Relaxed surfaces of ScZrSe6 (Pm)

Miller indices refer to the conventional cell with roughly a = 5.4 Å, b = 3.7 Å, c = 9.5 Å, beta = 97.5°. A slab's termination, or an adsorbate's site, needn't be the most stable one. Unless it was free, the lattice is the bulk crystal's, which may come from another functional.

A (001) slab (2 Sc, 12 Se and 2 Zr atoms), relaxed in r2SCAN+rVV10 with the first 6 atoms held:
16
Lattice="3.6384 0 0 0 5.4712 0 0 0 31.0813" pbc="T T F"
Zr 1.819 1.971 12.258
Se 0 3.167 13.909
Se 0 0.82 13.96
Se 1.819 4.623 17.122
Se 1.819 2.32 17.218
Sc 0 3.508 18.98
Se 1.819 0.373 7.53
Se 1.819 3.545 7.566
Sc 0 4.71 9.367
Se 0 1.971 10.24
Se 1.819 4.712 11.348
Se 0 0.765 19.859
Se 1.819 3.507 20.961
Zr 1.819 0.768 21.875
Se 0 1.948 23.546
Se 0 5.068 23.557

A (10-3) slab (4 Sc, 24 Se and 4 Zr atoms), relaxed in r2SCAN+rVV10 with the first 15 atoms held:
32
Lattice="3.6384 0 0 0 17.9986 0 0 0 28.9851" pbc="T T F"
Se 0 16.217 11.722
Zr 1.819 0.111 12.478
Se 1.819 8.644 12.711
Se 0 13.549 13.35
Sc 0 3.97 13.469
Se 0 1.195 14.184
Se 1.819 5.915 14.323
Se 0 11.593 14.647
Se 1.819 16.279 14.712
Zr 1.819 13.486 15.403
Se 1.819 4.02 15.636
Se 0 8.925 16.274
Sc 0 17.345 16.394
Se 0 14.57 17.108
Se 1.819 1.291 17.248
Se 0 4.947 7.503
Se 0 2.911 8.669
Se 1.819 7.515 8.832
Zr 1.819 4.79 9.541
Se 0 0.185 10.43
Sc 0 8.296 10.617
Se 1.819 10.416 11.22
Se 0 5.728 11.32
Se 1.819 2.885 11.778
Se 1.819 11.739 17.615
Se 0 7.114 17.773
Zr 1.819 9.143 18.321
Se 1.819 17.385 18.546
Sc 0 12.643 19.383
Se 0 9.904 20.106
Se 1.819 14.593 20.289
Se 1.819 12.643 21.51

A (102) slab (4 Sc, 24 Se and 4 Zr atoms), relaxed in r2SCAN+rVV10 with the first 20 atoms held:
32
Lattice="3.6384 0 0 0 15.4946 0 0 0 33.3161" pbc="T T F"
Se 1.819 9.585 12.252
Sc 0 7.557 13.016
Zr 1.819 3.609 13.588
Se 0 1.65 14.206
Se 1.819 12.009 14.295
Se 1.819 6.322 14.577
Se 0 9.149 15.398
Se 0 3.521 15.624
Se 1.819 13.874 15.649
Sc 0 11.846 16.413
Zr 1.819 7.897 16.985
Se 0 5.938 17.604
Se 1.819 0.803 17.692
Se 1.819 10.61 17.975
Se 0 13.437 18.796
Se 1.819 2.668 19.047
Se 0 7.81 19.021
Sc 0 0.64 19.81
Zr 1.819 12.186 20.383
Se 0 10.227 21.001
Se 1.819 2.876 7.779
Se 1.819 4.985 8.712
Sc 0 3.257 9.947
Se 1.819 7.731 10.883
Se 1.819 1.906 11.357
Se 0 4.922 12.042
Se 1.819 14.855 21.325
Se 0 2.371 22.08
Se 0 12.102 22.424
Zr 1.819 1.015 23.454
Se 0 14.724 24.504
Se 0 1.337 25.532
